Relaxed structures: amorphous Al66Mg23Si11 oxide

A learned potential made each cell by melting and quenching, and set its density. DFT then relaxed only the atoms.

A cell of the glass (Al22Mg7O48Si4), relaxed in r2SCAN:
81
Lattice="9.9107 0 0 0 9.9107 0 0 0 9.9107" pbc="T T T"
O 1.937 9.387 0.428
O 4.809 1.039 0.516
O 3.753 7.331 0.574
O 9.317 0.318 0.652
Al 9.176 6.068 0.716
O 0.984 6.292 0.718
O 5.485 5.064 0.806
O 2.266 2.812 0.969
Al 6.826 3.908 1.03
Al 6.735 8.072 1.444
O 8.423 4.526 1.57
Mg 2.712 0.821 1.714
Al 4.459 6.173 1.723
O 8.406 7.403 1.709
Si 5.684 1.076 1.848
O 6.762 9.787 1.97
O 6.592 2.446 2.135
Mg 8.628 0.623 2.353
Al 2.237 3.89 2.375
O 5.589 7.276 2.619
O 3.364 5.208 2.666
O 4.49 0.951 2.935
Al 9.178 3.949 3.081
O 0.838 4.609 3.2
O 9.383 2.199 3.319
Al 9.179 7.678 3.318
O 1.726 0.201 3.488
O 2.449 2.623 3.659
O 0.887 7.36 3.785
O 8.79 9.297 3.856
Al 0.977 1.67 4.164
Mg 2.182 5.912 4.203
Al 3.906 1.875 4.312
Mg 6.923 2.54 4.293
O 7.884 4.279 4.291
O 7.975 6.93 4.331
Al 5.132 7.44 4.369
O 3.418 7.648 4.351
Al 1.936 8.625 4.439
O 5.063 3.13 4.635
O 5.733 5.799 4.956
Si 7.411 5.647 5.092
O 6.992 0.868 5.266
Al 7.776 9.095 5.286
O 5.988 8.554 5.455
O 3.902 0.759 5.66
Al 4.737 4.48 5.715
O 0.938 1.808 5.88
O 3.127 5.125 5.915
Al 5.526 0.266 6.132
O 1.45 8.851 6.12
O 7.783 5.623 6.615
O 8.512 8.385 6.737
Mg 2.274 0.564 6.905
O 0.773 6.164 7.032
Al 0.3 7.895 7.066
O 5.556 3.908 7.15
O 8.433 2.892 7.284
Al 0.128 2.248 7.365
Al 2.426 5.61 7.492
O 5.94 1.158 7.651
Al 6.77 2.727 7.72
Mg 9.267 4.895 7.709
Mg 7.284 7.049 8.018
O 0.955 3.599 8.178
O 5.319 6.358 8.163
O 4.403 9.062 8.174
O 0.638 0.847 8.288
O 3.169 1.704 8.348
O 2.887 7.12 8.338
Al 4.589 0.789 8.743
O 3.376 4.517 8.723
Al 5.182 4.687 8.809
O 0.43 8.26 8.833
Si 4.55 7.608 8.962
Al 2.389 3.093 9.11
O 8.385 5.9 9.134
O 6.476 3.356 9.332
Si 0.505 9.75 9.55
O 6.12 7.986 9.734
Al 1.942 7.529 9.85

A cell of the glass (Al22Mg8O47Si3), relaxed in r2SCAN:
80
Lattice="9.8332 0 0 0 9.8332 0 0 0 9.8332" pbc="T T T"
Si 7.004 5.663 0.048
O 8.686 5.849 0.13
Mg 5.031 3.347 0.203
O 3.541 4.659 0.271
O 0.724 3.631 0.362
Al 9.402 7.59 0.417
Al 9.728 2.034 0.5
O 8.576 9.126 0.58
Al 2.03 9.519 0.584
O 1.39 7.839 0.975
O 8.082 1.981 1.11
O 0.996 0.942 1.256
Al 2.235 4.073 1.281
O 6.34 5.573 1.509
O 3.239 0.108 1.734
O 5.623 2.514 1.856
O 3.041 2.846 2.177
O 6.766 0.093 2.347
Si 6.953 1.744 2.262
O 4.025 7.203 2.349
O 8.791 7.369 2.294
Al 8.389 9.111 2.312
O 1.592 5.32 2.436
Al 2.245 7.044 2.384
Mg 4.796 9.119 2.42
Al 2.005 1.49 2.675
Al 5.388 6.192 2.851
O 0.693 2.657 3.171
Mg 4.517 3.221 3.397
Al 0.541 4.287 3.554
O 9.373 9.691 3.638
O 8.611 4.796 3.7
O 7.286 2.191 3.796
Al 8.281 6.573 3.762
O 6.586 7.16 3.89
O 1.558 7.603 3.92
O 4.955 4.985 3.983
O 2.295 0.524 4.241
O 4.921 9.325 4.336
Al 0.984 9.23 4.589
Al 7.74 3.604 4.734
Al 3.905 0.684 5.08
Mg 8.442 0.837 5.111
O 4.119 2.395 5.059
O 9.177 6.955 5.235
Al 6.075 8.352 5.234
O 1.047 4.741 5.258
Al 1.072 6.546 5.32
O 8.907 2.676 5.688
Mg 5.175 5.379 5.914
O 7.42 9.201 5.924
O 6.811 4.225 6.097
O 0.297 9.794 6.19
Al 0.413 3.481 6.439
O 5.428 7.31 6.485
O 1.801 7.52 6.483
Mg 8.916 8.202 6.732
O 4.357 0.438 6.764
Mg 3.528 2.867 6.901
O 1.615 2.375 7.061
O 3.91 4.731 7.237
Al 0.932 0.816 7.639
Al 7.419 3.488 7.592
O 9.159 4.133 7.742
O 6.796 1.781 7.766
Si 5.303 1.008 7.941
Al 1.724 7.684 8.202
Al 5.233 7.819 8.175
O 9.734 7.785 8.474
O 4.405 2.142 8.645
Al 3.28 5.542 8.613
O 1.928 9.518 8.641
O 9.466 1.371 8.704
O 1.52 5.79 8.653
O 3.582 7.305 8.651
O 5.799 9.483 8.733
O 6.437 6.886 9.037
Mg 7.734 0.468 9.135
O 6.725 4.229 9.104
Al 0.101 4.901 9.103

A cell of the glass (Al22Mg8O49Si4), relaxed in r2SCAN:
83
Lattice="9.9869 0 0 0 9.9869 0 0 0 9.9869" pbc="T T T"
O 0.247 8.363 0.213
O 7.08 9.59 0.242
O 7.015 2.039 0.575
O 1.724 1.903 1.041
O 9.461 3.539 1.064
Al 0.528 6.832 1.058
O 6.671 4.606 1.225
O 2.109 6.015 1.315
Mg 3.934 6.783 1.525
Al 3.59 1.571 1.589
Al 7.839 3.151 1.694
Al 6.967 0.567 1.8
O 3.769 3.295 2.031
Al 0.436 2.388 2.143
O 5.239 0.795 2.309
O 8.737 1.602 2.344
O 2.857 0.078 2.368
Al 2.559 4.612 2.353
O 5.225 7.948 2.396
Mg 5.337 4.218 2.703
O 9.823 6.884 2.674
Al 4.374 9.358 2.945
O 1.267 3.736 3.132
O 7.667 9.558 3.071
O 3.823 5.587 3.205
O 7.029 3.18 3.345
Mg 6.85 7.95 3.557
O 0.709 1.442 3.732
Al 9.027 0.498 3.858
Al 1.986 0.086 3.957
O 0.4 9.087 4.07
Si 9.94 7.48 4.157
O 3.458 8.915 4.435
Al 1.608 2.845 4.686
O 5.511 4.46 4.742
O 8.4 7.421 4.795
O 2.785 1.441 4.919
Si 6.495 3.192 4.881
Al 3.99 5.302 4.973
O 1 6.789 5.164
O 5.629 1.899 5.332
O 2.797 4.111 5.386
O 6.078 8.398 5.407
O 8.401 0.88 5.462
Al 4.276 8.308 5.872
Al 4.039 1.653 6.098
O 7.539 3.586 6.082
O 0.783 2.948 6.242
O 4.409 6.517 6.154
Mg 6.675 0.335 6.313
Al 7.429 7.551 6.279
O 4.447 0.047 6.829
Al 1.397 7.104 6.825
Mg 9.181 2.012 6.881
Al 2.088 3.862 7.117
O 7.865 6.032 7.131
O 2.842 8.142 7.156
Si 7.638 4.469 7.447
O 3.597 2.706 7.465
O 2.056 5.621 7.56
O 0.141 8.078 7.585
O 7.266 8.54 7.738
O 6.684 1.485 7.92
Mg 3.764 6.471 8.15
O 8.83 3.726 8.218
Al 3.489 9.447 8.222
O 6.327 4.401 8.509
O 1.967 0.265 8.619
O 9.295 0.789 8.626
Mg 5.251 2.502 8.75
O 1.461 3.37 8.819
Mg 8.818 7.141 8.765
Al 0.4 9.387 8.8
O 4.561 8.342 9.097
Al 7.669 0.993 9.238
Al 6.311 8.38 9.239
Al 2.253 1.891 9.346
Al 0.013 4.145 9.49
O 6.975 6.782 9.691
O 3.948 1.488 9.81
O 9.791 5.828 9.77
Si 6.17 5.39 9.882
O 4.593 5.708 9.916

A cell of the glass (Al22Mg7O48Si4), relaxed in r2SCAN:
81
Lattice="9.9107 0 0 0 9.9107 0 0 0 9.9107" pbc="T T T"
O 8.583 2.26 0.106
O 5.953 2.225 0.227
O 5.343 8.623 0.155
Al 7.796 5.914 0.269
O 4.194 4.111 0.37
O 2.501 8.978 0.387
O 8.741 9.249 0.468
O 7.04 4.371 0.721
Al 7.096 8.502 0.757
Si 3.979 8.617 1.108
O 0.56 6.439 1.154
Al 2.042 2.352 1.334
O 0.741 1.105 1.469
Al 5.44 3.696 1.52
Mg 0.603 8.977 1.627
O 0.754 3.627 1.702
O 7.67 6.92 1.663
Al 9.411 2.3 1.829
O 3.787 7.174 1.767
O 4.235 9.813 2.187
Al 0.716 5.238 2.459
O 6.914 9.15 2.481
O 5.621 2.477 2.829
O 2.901 2.252 2.928
O 4.607 4.733 2.856
Al 3.713 6.233 3.224
Al 7.824 7.844 3.157
O 8.593 2.334 3.3
Al 3.127 0.491 3.371
Mg 5.977 0.645 3.433
O 1.809 9.269 3.412
O 2.022 5.674 3.543
O 9.475 8.325 3.492
Al 4.303 3.201 3.692
O 9.478 5.338 3.848
O 7.155 6.905 4.478
Si 0.734 8.794 4.541
O 4.26 7.041 4.641
O 4.086 0.602 4.795
Al 8.051 5.451 4.942
Al 8.098 2.353 4.958
Al 0.91 5.814 5.091
O 6.987 1.019 5.22
O 4.414 3.572 5.382
O 7.228 3.931 5.366
O 0.373 0.082 5.523
Al 5.694 7.172 5.533
O 1.216 7.542 5.482
O 1.756 4.833 6.221
O 9.351 2.557 6.276
O 9.095 5.844 6.309
Al 2.98 3.682 6.432
Al 3.651 0.746 6.468
O 2.325 2.022 6.546
Al 5.771 4.168 6.606
O 5.901 8.58 6.59
Al 0.642 1.347 6.661
O 6.015 5.901 6.707
Al 6.474 0.354 6.782
Mg 2.33 7.556 7.315
O 5.05 1.292 7.368
Mg 8.947 4.156 7.353
O 2.827 9.492 7.514
O 4.171 3.998 7.733
Mg 8.76 7.198 7.723
O 7.733 0.324 7.964
O 7.087 3.576 8.047
Mg 5.498 7.539 8.285
O 0.551 0.747 8.377
O 3.759 6.717 8.387
O 0.691 7.286 8.472
Al 2.169 0.261 9.032
Mg 4.44 2.4 8.969
Al 3.546 5.131 9.033
O 9.129 5.281 9.146
O 7.297 7.218 9.097
Al 8.885 0.591 9.183
O 1.819 4.921 9.203
Si 0.7 6.012 9.484
Si 7.185 3.046 9.583
O 2.778 1.763 9.741

A cell of the glass (Al22Mg8O47Si3), relaxed in r2SCAN:
80
Lattice="9.8332 0 0 0 9.8332 0 0 0 9.8332" pbc="T T T"
O 4.744 0.502 0.072
Al 7.926 3.82 0.317
Al 4.189 8.741 0.394
Al 0.904 5.78 0.621
O 8.19 7.487 0.845
O 5.612 7.942 0.975
Si 7.052 8.639 1.037
O 4.267 3.619 1.075
O 9.311 4.936 1.122
Si 1.681 0.208 1.171
O 1.953 1.756 1.21
Al 2.53 3.333 1.248
O 6.661 4.774 1.189
O 8.755 2.616 1.258
O 3.075 9.21 1.8
O 1.647 6.661 1.951
Mg 7.937 6.006 2.149
O 0.523 9.509 2.138
Mg 8.872 1.017 2.279
Al 5.346 4.392 2.276
O 7.391 9.591 2.253
Al 9.615 3.72 2.62
O 1.709 4.072 2.613
O 4.285 5.587 3.03
Al 2.515 5.6 3.072
Si 3.753 9.533 3.327
O 4.193 1.225 3.363
Mg 1.073 7.971 3.436
O 5.955 3.52 3.638
O 8.876 4.992 3.639
O 9.539 2.279 3.653
O 7.167 6.941 3.734
O 4.983 8.608 3.748
Mg 6.925 8.972 3.998
Al 5.533 1.916 4.197
Mg 5.297 6.754 4.278
O 7.092 1.137 4.421
O 2.568 9.089 4.364
O 2.147 6.361 4.554
Al 8.404 6.144 4.887
O 9.589 7.613 4.93
Al 8.641 1.788 5.032
Mg 6.489 3.79 5.537
O 9.682 0.633 5.848
O 5.037 2.442 5.824
O 7.404 8.725 5.88
O 6.923 5.612 6.009
Al 3.113 8.774 6.034
Al 1.407 6.18 6.091
Al 9.124 8.848 6.1
O 8.163 3.018 6.17
O 9.651 5.444 6.288
O 4.654 7.837 6.448
O 1.935 7.752 6.849
O 2.936 0.494 6.851
Al 4.321 1.541 7.119
O 2.514 5.222 7.126
Al 6.186 8.589 7.059
Al 9.227 3.96 7.153
O 5.719 0.422 7.52
Mg 0.981 0.954 7.466
O 0.795 2.961 7.653
Al 6.901 5.659 7.788
Mg 3.901 6.44 7.812
O 9.615 8.81 7.807
Al 2.246 3.836 8.12
O 7.122 7.378 8.116
O 3.753 2.842 8.272
O 5.316 5.137 8.355
O 8.166 4.593 8.474
Al 1.557 8.118 8.575
Al 8.66 7.891 8.998
Al 6.231 0.921 9.173
O 0.427 6.906 9.191
O 3.248 7.713 9.152
O 6.515 2.655 9.321
Al 5.046 3.65 9.296
O 1.521 9.686 9.426
O 7.484 9.545 9.521
O 1.979 4.458 9.771

A cell of the glass (Al22Mg8O49Si4), relaxed in r2SCAN:
83
Lattice="9.9869 0 0 0 9.9869 0 0 0 9.9869" pbc="T T T"
O 3.543 0.729 0.121
Si 0.7 5.82 0.226
O 8.237 0.707 0.259
Al 9.971 0.916 0.323
O 3.98 8.11 0.734
O 5.771 2.562 0.813
O 1.035 4.286 0.879
Mg 2.414 9.24 0.893
O 8.302 3.265 1.023
O 5.914 9.759 0.953
O 3.942 5.346 1.123
Al 4.8 1.226 1.327
O 1.164 6.752 1.44
Si 7.424 0.026 1.529
Al 6.71 3.979 1.502
Al 7.327 7.169 1.664
Al 9.8 3.371 1.822
O 0.392 1.627 1.943
Al 4.21 6.919 1.956
O 8.157 8.653 2.013
O 7.606 5.515 2.185
Mg 2.368 5.132 2.337
O 5.807 7.109 2.638
O 1.638 9.549 2.736
O 7.265 1.065 2.759
O 4.236 1.604 2.974
O 5.744 4.125 3.097
Mg 1.223 7.706 3.118
O 3.059 6.897 3.273
Si 0.84 0.801 3.377
O 0.049 3.735 3.518
Al 6.395 5.698 3.665
Al 4.388 3.197 3.77
O 2.804 4.034 3.885
O 9.47 0.451 4.253
Al 7.914 1.286 4.307
O 1.754 1.662 4.402
Al 8.983 4.465 4.75
O 7.882 5.768 4.716
O 0.349 7.639 4.758
Al 1.453 3.438 4.896
Mg 3.675 0.9 5.029
Mg 3.932 7.292 5.028
O 8.034 2.949 5.078
O 5.5 6.17 5.174
O 4.552 9.161 5.435
O 4.618 2.748 5.452
O 0.48 4.942 5.597
O 7.025 0.753 5.788
Mg 9.215 8.833 5.822
Al 0.89 6.62 6.05
Al 6.973 6.457 6.099
O 7.305 8.181 6.243
O 2.627 6.645 6.389
Al 5.992 9.333 6.401
Al 7.294 2.343 6.592
O 1.181 2.859 6.737
O 0.234 0.271 7.178
O 3.489 1.291 7.217
Al 4.456 2.761 7.212
O 0.151 7.618 7.336
O 7.44 5.543 7.445
Si 0.21 1.859 7.561
O 8.645 2.319 7.699
O 6.089 2.526 7.789
Al 2.952 6.914 8.075
Al 0.832 8.928 8.216
O 5.338 9.319 8.164
O 2.61 8.687 8.295
Al 3.733 0.132 8.44
O 3.797 3.922 8.4
Mg 1.885 3.706 8.698
O 4.584 6.643 8.671
O 1.765 5.821 8.946
O 0.722 2.052 9.126
Al 7.571 5.886 9.097
Mg 7.243 2.393 9.451
Al 4.665 5.033 9.507
Al 5.379 8.213 9.598
O 9.182 5.906 9.744
O 6.39 4.767 9.84
O 6.893 7.356 9.924
O 0.696 9.393 9.9
